Relaxed structures from a DFT study of AlMe3 adsorbed on bare TiN(111), ending in Ti

They can include metastable forms and reference structures, such as a clean host or a free molecule. Learned potentials proposed many of the starting structures, and made any amorphous part.

A slab (AlC3H9N36O12Ti48, net moment 4.1 μB), relaxed in r2SCAN+rVV10 with the first 48 atoms held:
109
Lattice="10.3475 0 0 -5.1737 8.9612 0 0 0 29" pbc="T T F"
O 1.725 0 5
O 6.898 0 5
O -0.862 1.494 5
O 4.311 1.494 5
O 1.725 2.987 5
O 6.898 2.987 5
O -0.862 4.481 5
O 4.311 4.481 5
O -3.449 5.974 5
O 1.725 5.974 5
O -0.862 7.468 5
O 4.311 7.468 5
Ti 3.449 0 5.95
Ti 8.623 0 5.95
Ti 0.862 1.494 5.95
Ti 6.036 1.494 5.95
Ti -1.725 2.987 5.95
Ti 3.449 2.987 5.95
Ti 0.862 4.481 5.95
Ti 6.036 4.481 5.95
Ti -1.725 5.974 5.95
Ti 3.449 5.974 5.95
Ti -4.311 7.468 5.95
Ti 0.862 7.468 5.95
N 0 0 7.17
N 5.174 0 7.17
N 2.587 1.494 7.17
N 7.761 1.494 7.17
N 0 2.987 7.17
N 5.174 2.987 7.17
N -2.587 4.481 7.17
N 2.587 4.481 7.17
N 0 5.974 7.17
N 5.174 5.974 7.17
N -2.587 7.468 7.17
N 2.587 7.468 7.17
Ti 1.725 0 8.389
Ti 6.898 0 8.389
Ti -0.862 1.494 8.389
Ti 4.311 1.494 8.389
Ti 1.725 2.987 8.389
Ti 6.898 2.987 8.389
Ti -0.862 4.481 8.389
Ti 4.311 4.481 8.389
Ti -3.449 5.974 8.389
Ti 1.725 5.974 8.389
Ti -0.862 7.468 8.389
Ti 4.311 7.468 8.389
N 8.621 0.006 9.628
N 0.863 1.498 9.619
N 6.033 1.499 9.629
N 3.451 2.994 9.627
N 8.617 2.993 9.624
N 0.866 4.491 9.624
N 6.038 4.484 9.632
N -1.72 5.974 9.629
N 3.453 5.982 9.628
N -4.304 7.463 9.628
N 0.863 7.47 9.631
N -1.718 8.956 9.628
Ti 2.602 1.489 10.845
Ti -0.008 3.005 10.848
Ti 5.172 8.947 10.846
Ti 5.173 0 10.873
Ti 7.759 1.505 10.869
Ti 5.17 2.997 10.882
Ti -2.588 4.483 10.869
Ti 2.58 4.489 10.869
Ti 0.001 5.975 10.868
Ti 5.177 5.975 10.872
Ti -2.578 7.46 10.887
Ti 2.586 7.476 10.882
N 6.911 0.019 12.086
N 4.309 1.501 12.09
N 9.475 1.495 12.057
N 1.737 3.004 12.052
N 6.895 2.986 12.09
N -0.86 4.49 12.099
N 4.297 4.483 12.087
N 1.734 5.983 12.088
N 6.892 5.979 12.101
N -0.856 7.48 12.099
N 4.314 7.476 12.087
N -3.433 8.942 12.066
Ti 0.868 1.51 13.077
Ti 3.437 0.016 13.224
Ti 8.636 0.032 13.228
Ti 6.029 1.476 13.205
Ti -1.719 3.001 13.231
Ti 3.424 3.001 13.229
Ti 0.868 4.496 13.228
Ti 6.07 4.479 13.204
Ti 3.486 5.978 13.207
Ti 0.86 7.449 13.201
Ti -4.303 7.495 13.221
Ti -1.697 5.952 13.252
C 7.63 4.41 14.841
C 0.154 6.062 14.841
H 6.581 4.285 15.23
H 0.718 5.16 15.23
H 0.793 6.913 15.213
H 8.15 3.506 15.269
Al 0.423 2.404 15.37
H -2.349 5.236 15.465
H -0.704 6.127 15.521
C 0.189 2.807 17.274
H -0.295 3.777 17.423
H -0.43 2.052 17.765
H 1.15 2.837 17.794

A slab (AlC3H9N36O12Ti48, net moment 3.3 μB), relaxed in r2SCAN+rVV10 with the first 48 atoms held:
109
Lattice="10.3475 0 0 -5.1737 8.9612 0 0 0 29" pbc="T T F"
O 1.725 0 5
O 6.898 0 5
O -0.862 1.494 5
O 4.311 1.494 5
O 1.725 2.987 5
O 6.898 2.987 5
O -0.862 4.481 5
O 4.311 4.481 5
O -3.449 5.974 5
O 1.725 5.974 5
O -0.862 7.468 5
O 4.311 7.468 5
Ti 3.449 0 5.95
Ti 8.623 0 5.95
Ti 0.862 1.494 5.95
Ti 6.036 1.494 5.95
Ti -1.725 2.987 5.95
Ti 3.449 2.987 5.95
Ti 0.862 4.481 5.95
Ti 6.036 4.481 5.95
Ti -1.725 5.974 5.95
Ti 3.449 5.974 5.95
Ti -4.311 7.468 5.95
Ti 0.862 7.468 5.95
N 0 0 7.17
N 5.174 0 7.17
N 2.587 1.494 7.17
N 7.761 1.494 7.17
N 0 2.987 7.17
N 5.174 2.987 7.17
N -2.587 4.481 7.17
N 2.587 4.481 7.17
N 0 5.974 7.17
N 5.174 5.974 7.17
N -2.587 7.468 7.17
N 2.587 7.468 7.17
Ti 1.725 0 8.389
Ti 6.898 0 8.389
Ti -0.862 1.494 8.389
Ti 4.311 1.494 8.389
Ti 1.725 2.987 8.389
Ti 6.898 2.987 8.389
Ti -0.862 4.481 8.389
Ti 4.311 4.481 8.389
Ti -3.449 5.974 8.389
Ti 1.725 5.974 8.389
Ti -0.862 7.468 8.389
Ti 4.311 7.468 8.389
N 3.452 0.008 9.627
N 8.629 0.006 9.632
N 0.871 1.492 9.632
N 6.039 1.499 9.626
N -1.719 2.988 9.627
N 3.45 2.989 9.632
N 0.867 4.48 9.626
N 6.032 4.484 9.623
N -1.724 5.977 9.618
N 3.447 5.977 9.628
N -4.314 7.472 9.625
N 0.867 7.476 9.624
Ti -2.593 7.479 10.846
Ti 5.18 0.01 10.874
Ti 2.596 1.496 10.889
Ti 7.759 1.496 10.883
Ti 0.014 2.981 10.865
Ti 5.178 2.992 10.862
Ti 2.582 4.48 10.886
Ti 7.746 4.471 10.855
Ti 0.01 5.977 10.853
Ti 5.173 5.981 10.868
Ti 2.586 7.471 10.86
Ti -5.168 8.957 10.884
N 1.73 0.016 12.095
N 6.917 0.009 12.083
N -0.855 1.505 12.094
N 4.314 1.503 12.102
N 1.717 2.988 12.098
N 6.91 2.977 12.085
N -0.846 4.467 12.052
N 4.311 4.485 12.087
N 1.718 5.981 12.084
N 6.876 5.98 12.062
N -0.846 7.481 12.058
N 4.309 7.481 12.095
Ti -1.747 5.993 13.112
Ti 8.63 0.022 13.216
Ti 0.871 1.52 13.22
Ti 6.014 1.52 13.211
Ti -1.702 3.03 13.221
Ti 3.468 2.992 13.22
Ti 0.841 4.516 13.222
Ti 6.009 4.452 13.209
Ti 3.461 6.009 13.205
Ti -4.253 7.446 13.235
Ti 0.892 7.491 13.187
Ti -1.741 8.886 13.24
H 5.179 5.966 14.195
C -2.395 7.331 14.749
C 5.188 2.978 14.826
H -1.888 8.216 15.236
H 5.653 2.068 15.283
H 4.182 3.021 15.312
H 5.737 3.811 15.32
Al -0.723 5.912 15.386
H -3.217 7.124 15.456
C -0.437 5.979 17.315
H 0.345 5.284 17.628
H -0.13 6.982 17.625
H -1.35 5.728 17.86

A slab (AlC3H9N36O12Ti48, net moment 3.5 μB), relaxed in r2SCAN+rVV10 with the first 48 atoms held:
109
Lattice="10.3475 0 0 -5.1737 8.9612 0 0 0 29" pbc="T T F"
O 1.725 0 5
O 6.898 0 5
O -0.862 1.494 5
O 4.311 1.494 5
O 1.725 2.987 5
O 6.898 2.987 5
O -0.862 4.481 5
O 4.311 4.481 5
O -3.449 5.974 5
O 1.725 5.974 5
O -0.862 7.468 5
O 4.311 7.468 5
Ti 3.449 0 5.95
Ti 8.623 0 5.95
Ti 0.862 1.494 5.95
Ti 6.036 1.494 5.95
Ti -1.725 2.987 5.95
Ti 3.449 2.987 5.95
Ti 0.862 4.481 5.95
Ti 6.036 4.481 5.95
Ti -1.725 5.974 5.95
Ti 3.449 5.974 5.95
Ti -4.311 7.468 5.95
Ti 0.862 7.468 5.95
N 0 0 7.17
N 5.174 0 7.17
N 2.587 1.494 7.17
N 7.761 1.494 7.17
N 0 2.987 7.17
N 5.174 2.987 7.17
N -2.587 4.481 7.17
N 2.587 4.481 7.17
N 0 5.974 7.17
N 5.174 5.974 7.17
N -2.587 7.468 7.17
N 2.587 7.468 7.17
Ti 1.725 0 8.389
Ti 6.898 0 8.389
Ti -0.862 1.494 8.389
Ti 4.311 1.494 8.389
Ti 1.725 2.987 8.389
Ti 6.898 2.987 8.389
Ti -0.862 4.481 8.389
Ti 4.311 4.481 8.389
Ti -3.449 5.974 8.389
Ti 1.725 5.974 8.389
Ti -0.862 7.468 8.389
Ti 4.311 7.468 8.389
N 3.449 0.001 9.626
N 0.862 1.497 9.627
N 6.037 1.496 9.621
N -1.723 2.994 9.627
N 3.45 2.992 9.622
N 0.863 4.484 9.629
N 6.038 4.489 9.627
N -1.723 5.979 9.629
N 3.454 5.976 9.626
N -4.308 7.475 9.629
N 0.866 7.466 9.629
N 3.454 8.96 9.628
Ti 7.759 1.493 10.848
Ti 0.001 0.005 10.878
Ti 2.589 1.494 10.852
Ti -0.004 2.99 10.875
Ti 5.175 3.004 10.861
Ti 2.59 4.484 10.862
Ti 7.756 4.482 10.884
Ti -0.001 5.972 10.865
Ti 5.175 5.982 10.863
Ti -2.586 7.473 10.882
Ti 2.591 7.463 10.884
Ti 0.001 8.95 10.859
N 4.32 1.487 12.042
N 1.722 0.013 12.087
N 9.478 1.499 12.085
N 1.713 2.988 12.074
N 6.915 3.006 12.082
N -0.869 4.489 12.088
N 4.324 4.496 12.092
N -3.447 5.974 12.091
N 1.716 5.987 12.089
N -0.856 7.468 12.097
N 4.318 7.479 12.085
N 1.739 8.945 12.074
Ti 6.062 1.506 13.121
Ti 8.636 0.026 13.212
Ti 3.444 0.054 13.23
Ti 0.919 1.501 13.227
Ti 3.43 2.948 13.202
Ti -1.708 2.997 13.208
Ti 0.886 4.506 13.193
Ti 6.016 4.497 13.237
Ti -1.705 5.994 13.216
Ti 3.472 5.958 13.221
Ti 6.019 7.432 13.211
Ti 0.86 7.494 13.224
H 2.596 4.464 14.185
C 2.626 1.516 14.733
C 5.192 6.018 14.837
H 2.826 0.479 15.17
H 5.687 5.142 15.325
H 4.191 6.058 15.325
H 5.721 6.891 15.297
H 1.845 1.891 15.419
Al 4.634 1.851 15.363
C 4.841 1.882 17.307
H 5.892 1.848 17.602
H 4.4 2.787 17.736
H 4.338 1.025 17.762

A slab (AlC3H9N36O12Ti48, net moment 1.7 μB), relaxed in rev-vdW-DF2 with the first 48 atoms held:
109
Lattice="10.362 0 0 -5.181 8.9737 0 0 0 29.0406" pbc="T T F"
O 1.727 0 5.007
O 6.908 0 5.007
O -0.863 1.496 5.007
O 4.317 1.496 5.007
O 1.727 2.991 5.007
O 6.908 2.991 5.007
O -0.863 4.487 5.007
O 4.317 4.487 5.007
O -3.454 5.982 5.007
O 1.727 5.982 5.007
O -0.863 7.479 5.007
O 4.317 7.479 5.007
Ti 3.454 0 5.958
Ti 8.635 0 5.958
Ti 0.863 1.496 5.958
Ti 6.045 1.496 5.958
Ti -1.727 2.991 5.958
Ti 3.454 2.991 5.958
Ti 0.863 4.487 5.958
Ti 6.045 4.487 5.958
Ti -1.727 5.982 5.958
Ti 3.454 5.982 5.958
Ti -4.317 7.479 5.958
Ti 0.863 7.479 5.958
N 0 0 7.18
N 5.181 0 7.18
N 2.591 1.496 7.18
N 7.772 1.496 7.18
N 0 2.991 7.18
N 5.181 2.991 7.18
N -2.591 4.487 7.18
N 2.591 4.487 7.18
N 0 5.982 7.18
N 5.181 5.982 7.18
N -2.591 7.479 7.18
N 2.591 7.479 7.18
Ti 1.727 0 8.401
Ti 6.908 0 8.401
Ti -0.863 1.496 8.401
Ti 4.317 1.496 8.401
Ti 1.727 2.991 8.401
Ti 6.908 2.991 8.401
Ti -0.863 4.487 8.401
Ti 4.317 4.487 8.401
Ti -3.454 5.982 8.401
Ti 1.727 5.982 8.401
Ti -0.863 7.479 8.401
Ti 4.317 7.479 8.401
N 3.463 0.014 9.641
N 0.868 1.501 9.64
N 6.054 1.497 9.645
N 3.461 2.998 9.639
N 8.635 2.987 9.646
N 0.851 4.489 9.642
N 6.049 4.487 9.641
N -1.731 5.981 9.639
N 3.45 5.986 9.64
N -4.314 7.485 9.64
N 0.861 7.479 9.64
N 3.458 8.971 9.646
Ti 0.01 0.011 10.886
Ti 5.193 0.004 10.886
Ti 2.597 1.506 10.887
Ti 7.781 1.478 10.896
Ti -0.007 2.983 10.886
Ti 5.194 2.994 10.884
Ti 2.572 4.486 10.86
Ti 7.766 4.477 10.884
Ti -0.01 5.982 10.884
Ti 5.184 5.981 10.862
Ti -2.578 7.497 10.861
Ti 2.578 7.476 10.885
N 1.745 0.017 12.112
N 4.338 1.506 12.114
N 9.5 1.483 12.139
N 1.714 2.998 12.108
N 6.906 3.003 12.136
N -0.875 4.477 12.115
N 4.317 4.492 12.069
N -3.451 5.989 12.068
N 1.709 5.98 12.113
N -0.858 7.495 12.109
N 4.324 7.475 12.072
N 1.742 8.969 12.14
Ti 3.473 0.021 13.204
Ti 0.876 1.504 13.221
Ti 6.057 1.511 13.222
Ti 3.464 3.028 13.211
Ti 8.627 2.994 13.221
Ti 0.847 4.487 13.201
Ti -1.751 5.998 13.21
Ti 3.465 5.973 13.197
Ti -4.3 7.47 13.2
Ti 0.859 7.48 13.217
Ti 3.491 8.924 13.249
Ti 6.015 4.555 13.319
H 4.848 3.505 14.617
H 3.039 4.449 14.592
H -2.861 5.025 14.612
H -2.782 7.07 14.587
C 4.191 4.509 14.927
C -3.409 6.095 14.925
Al 4.899 6.48 15.414
H 4.077 4.279 15.999
H -3.141 6.082 15.994
C 4.749 6.737 17.357
H 3.694 6.79 17.669
H 5.228 7.679 17.669
H 5.222 5.919 17.925

A slab (AlC3H9N36O12Ti48, net moment 2.1 μB), relaxed in vdW-DF2 with the first 48 atoms held:
109
Lattice="10.6041 0 0 -5.3021 9.1834 0 0 0 29.7192" pbc="T T F"
O 1.768 0 5.124
O 7.069 0 5.124
O -0.883 1.531 5.124
O 4.418 1.531 5.124
O 1.768 3.061 5.124
O 7.069 3.061 5.124
O -0.883 4.592 5.124
O 4.418 4.592 5.124
O -3.535 6.122 5.124
O 1.768 6.122 5.124
O -0.883 7.653 5.124
O 4.418 7.653 5.124
Ti 3.534 0 6.098
Ti 8.837 0 6.098
Ti 0.883 1.531 6.098
Ti 6.186 1.531 6.098
Ti -1.768 3.061 6.098
Ti 3.534 3.061 6.098
Ti 0.883 4.592 6.098
Ti 6.186 4.592 6.098
Ti -1.768 6.122 6.098
Ti 3.534 6.122 6.098
Ti -4.418 7.653 6.098
Ti 0.883 7.653 6.098
N 0 0 7.348
N 5.302 0 7.348
N 2.651 1.531 7.348
N 7.953 1.531 7.348
N 0 3.061 7.348
N 5.302 3.061 7.348
N -2.651 4.592 7.348
N 2.651 4.592 7.348
N 0 6.122 7.348
N 5.302 6.122 7.348
N -2.651 7.653 7.348
N 2.651 7.653 7.348
Ti 1.768 0 8.597
Ti 7.069 0 8.597
Ti -0.883 1.531 8.597
Ti 4.418 1.531 8.597
Ti 1.768 3.061 8.597
Ti 7.069 3.061 8.597
Ti -0.883 4.592 8.597
Ti 4.418 4.592 8.597
Ti -3.535 6.122 8.597
Ti 1.768 6.122 8.597
Ti -0.883 7.653 8.597
Ti 4.418 7.653 8.597
N 3.539 0.009 9.862
N 0.886 1.535 9.859
N 6.192 1.533 9.867
N 3.542 3.068 9.863
N 8.836 3.06 9.867
N 0.877 4.595 9.863
N 6.189 4.592 9.869
N -1.773 6.121 9.863
N 3.534 6.123 9.864
N -4.415 7.655 9.865
N 0.881 7.655 9.859
N 3.538 9.181 9.865
Ti 0.009 0.012 11.132
Ti 5.309 0.002 11.13
Ti 2.653 1.54 11.133
Ti 7.963 1.51 11.135
Ti -0.004 3.056 11.131
Ti 5.314 3.067 11.146
Ti 2.638 4.592 11.117
Ti 7.945 4.585 11.146
Ti -0.009 6.125 11.13
Ti 5.309 6.112 11.125
Ti -2.644 7.666 11.117
Ti 2.637 7.652 11.13
N 4.424 7.649 12.344
N 1.782 0.014 12.391
N 4.437 1.541 12.392
N 9.721 1.52 12.412
N 1.757 3.069 12.387
N 7.068 3.071 12.414
N -0.897 4.583 12.393
N 4.416 4.594 12.385
N -3.53 6.128 12.385
N 1.752 6.119 12.392
N -0.881 7.668 12.388
N 1.781 9.18 12.413
Ti 3.559 0.036 13.502
Ti 0.896 1.536 13.522
Ti 6.213 1.536 13.522
Ti 8.829 3.046 13.52
Ti 3.53 3.07 13.526
Ti 0.85 4.595 13.499
Ti -1.762 6.136 13.525
Ti 3.544 6.14 13.513
Ti 0.882 7.653 13.518
Ti 6.18 7.659 13.517
Ti 6.158 4.653 13.646
Ti 3.575 9.128 13.561
H 3.167 4.532 15.049
H 4.877 3.759 15.111
H -3.038 5.3 15.106
H -2.86 7.169 15.051
C 4.241 4.677 15.411
C -3.521 6.307 15.411
Al 4.961 6.719 15.765
H 4.127 4.496 16.483
H -3.302 6.312 16.482
C 4.745 7.097 17.697
H 3.686 7.177 17.964
H 5.218 8.048 17.965
H 5.186 6.32 18.331

A slab (AlC3H9N36O12Ti48), relaxed in rev-vdW-DF2 with the first 48 atoms held:
109
Lattice="10.362 0 0 -5.181 8.9737 0 0 0 29.0406" pbc="T T F"
O 1.727 0 5.007
O 6.908 0 5.007
O -0.863 1.496 5.007
O 4.317 1.496 5.007
O 1.727 2.991 5.007
O 6.908 2.991 5.007
O -0.863 4.487 5.007
O 4.317 4.487 5.007
O -3.454 5.982 5.007
O 1.727 5.982 5.007
O -0.863 7.479 5.007
O 4.317 7.479 5.007
Ti 3.454 0 5.958
Ti 8.635 0 5.958
Ti 0.863 1.496 5.958
Ti 6.045 1.496 5.958
Ti -1.727 2.991 5.958
Ti 3.454 2.991 5.958
Ti 0.863 4.487 5.958
Ti 6.045 4.487 5.958
Ti -1.727 5.982 5.958
Ti 3.454 5.982 5.958
Ti -4.317 7.479 5.958
Ti 0.863 7.479 5.958
N 0 0 7.18
N 5.181 0 7.18
N 2.591 1.496 7.18
N 7.772 1.496 7.18
N 0 2.991 7.18
N 5.181 2.991 7.18
N -2.591 4.487 7.18
N 2.591 4.487 7.18
N 0 5.982 7.18
N 5.181 5.982 7.18
N -2.591 7.479 7.18
N 2.591 7.479 7.18
Ti 1.727 0 8.401
Ti 6.908 0 8.401
Ti -0.863 1.496 8.401
Ti 4.317 1.496 8.401
Ti 1.727 2.991 8.401
Ti 6.908 2.991 8.401
Ti -0.863 4.487 8.401
Ti 4.317 4.487 8.401
Ti -3.454 5.982 8.401
Ti 1.727 5.982 8.401
Ti -0.863 7.479 8.401
Ti 4.317 7.479 8.401
N 3.454 0.001 9.639
N 0.863 1.5 9.639
N 6.044 1.498 9.632
N -1.727 2.998 9.638
N 3.455 2.996 9.635
N 0.863 4.488 9.641
N 6.047 4.495 9.639
N -1.726 5.987 9.64
N 3.459 5.984 9.639
N -4.314 7.485 9.64
N 0.867 7.474 9.64
N 3.458 8.971 9.639
Ti 0 0.008 10.887
Ti 2.592 1.496 10.865
Ti 7.77 1.492 10.859
Ti -0.006 2.995 10.888
Ti 5.183 3.007 10.874
Ti 2.593 4.49 10.873
Ti 7.766 4.491 10.892
Ti -0.002 5.976 10.88
Ti 5.184 5.993 10.876
Ti -2.589 7.483 10.893
Ti 2.594 7.472 10.893
Ti 0.004 8.96 10.871
N 1.725 0.01 12.107
N 4.329 1.491 12.063
N 9.49 1.5 12.112
N 1.713 2.995 12.096
N 6.922 3.01 12.105
N -0.873 4.492 12.119
N 4.329 4.498 12.11
N -3.447 5.983 12.115
N 1.72 5.994 12.113
N -0.861 7.477 12.122
N 4.32 7.494 12.107
N 1.743 8.952 12.107
Ti 6.072 1.506 13.132
Ti 8.648 0.025 13.213
Ti 3.45 0.059 13.242
Ti 0.924 1.496 13.236
Ti 3.429 2.947 13.221
Ti -1.716 2.997 13.209
Ti 0.891 4.515 13.205
Ti 6.015 4.508 13.248
Ti -1.706 5.998 13.218
Ti 3.485 5.959 13.233
Ti 6.022 7.439 13.215
Ti 0.851 7.499 13.229
H 2.6 4.468 14.214
C 2.624 1.502 14.755
C 5.201 6.032 14.854
H 2.823 0.448 15.175
H 5.703 5.149 15.343
H 4.192 6.067 15.346
H 5.73 6.917 15.311
Al 4.654 1.861 15.382
H 1.855 1.878 15.465
C 4.863 1.866 17.339
H 5.92 1.954 17.628
H 4.469 0.935 17.776
H 4.313 2.707 17.791

A slab (AlC3H9N36O12Ti48), relaxed in vdW-DF2 with the first 48 atoms held:
109
Lattice="10.6041 0 0 -5.3021 9.1834 0 0 0 29.7192" pbc="T T F"
O 1.768 0 5.124
O 7.069 0 5.124
O -0.883 1.531 5.124
O 4.418 1.531 5.124
O 1.768 3.061 5.124
O 7.069 3.061 5.124
O -0.883 4.592 5.124
O 4.418 4.592 5.124
O -3.535 6.122 5.124
O 1.768 6.122 5.124
O -0.883 7.653 5.124
O 4.418 7.653 5.124
Ti 3.534 0 6.098
Ti 8.837 0 6.098
Ti 0.883 1.531 6.098
Ti 6.186 1.531 6.098
Ti -1.768 3.061 6.098
Ti 3.534 3.061 6.098
Ti 0.883 4.592 6.098
Ti 6.186 4.592 6.098
Ti -1.768 6.122 6.098
Ti 3.534 6.122 6.098
Ti -4.418 7.653 6.098
Ti 0.883 7.653 6.098
N 0 0 7.348
N 5.302 0 7.348
N 2.651 1.531 7.348
N 7.953 1.531 7.348
N 0 3.061 7.348
N 5.302 3.061 7.348
N -2.651 4.592 7.348
N 2.651 4.592 7.348
N 0 6.122 7.348
N 5.302 6.122 7.348
N -2.651 7.653 7.348
N 2.651 7.653 7.348
Ti 1.768 0 8.597
Ti 7.069 0 8.597
Ti -0.883 1.531 8.597
Ti 4.418 1.531 8.597
Ti 1.768 3.061 8.597
Ti 7.069 3.061 8.597
Ti -0.883 4.592 8.597
Ti 4.418 4.592 8.597
Ti -3.535 6.122 8.597
Ti 1.768 6.122 8.597
Ti -0.883 7.653 8.597
Ti 4.418 7.653 8.597
N 3.534 0.001 9.862
N 0.885 1.533 9.862
N 6.185 1.534 9.854
N -1.766 3.068 9.859
N 3.535 3.064 9.859
N 0.885 4.592 9.862
N 6.186 4.599 9.863
N -1.767 6.127 9.862
N 3.539 6.123 9.862
N -4.416 7.658 9.862
N 0.887 7.651 9.861
N 3.538 9.181 9.861
Ti 0 0.007 11.138
Ti 2.654 1.528 11.121
Ti 7.948 1.529 11.105
Ti -0.002 3.062 11.139
Ti 5.302 3.08 11.128
Ti 2.655 4.593 11.123
Ti 7.945 4.595 11.144
Ti -0.001 6.115 11.125
Ti 5.303 6.131 11.13
Ti 2.654 7.648 11.146
Ti -2.651 7.658 11.145
Ti 0.002 9.172 11.121
N 4.43 1.523 12.349
N 1.764 0.01 12.391
N 9.711 1.535 12.387
N 1.751 3.062 12.383
N 7.083 3.079 12.389
N -0.894 4.595 12.394
N 4.431 4.604 12.4
N -3.528 6.123 12.402
N 1.759 6.134 12.39
N -0.881 7.652 12.398
N 4.421 7.669 12.393
N 1.781 9.162 12.392
Ti 6.215 1.54 13.443
Ti 8.853 0.034 13.514
Ti 0.941 1.525 13.55
Ti 3.512 3.013 13.533
Ti -1.751 3.066 13.513
Ti 0.904 4.627 13.509
Ti -1.736 6.139 13.521
Ti 3.555 6.103 13.543
Ti 6.165 7.618 13.524
Ti 0.867 7.67 13.531
Ti 3.533 0.047 13.561
Ti 6.168 4.609 13.556
H 2.645 4.578 14.502
C 2.702 1.54 15.101
C 5.328 6.172 15.22
H 2.874 0.502 15.521
Al 4.78 1.911 15.714
H 5.832 5.3 15.694
H 4.331 6.201 15.707
H 5.853 7.049 15.663
H 1.982 1.959 15.82
C 4.976 1.954 17.686
H 6.024 2.049 17.981
H 4.58 1.04 18.14
H 4.427 2.8 18.113
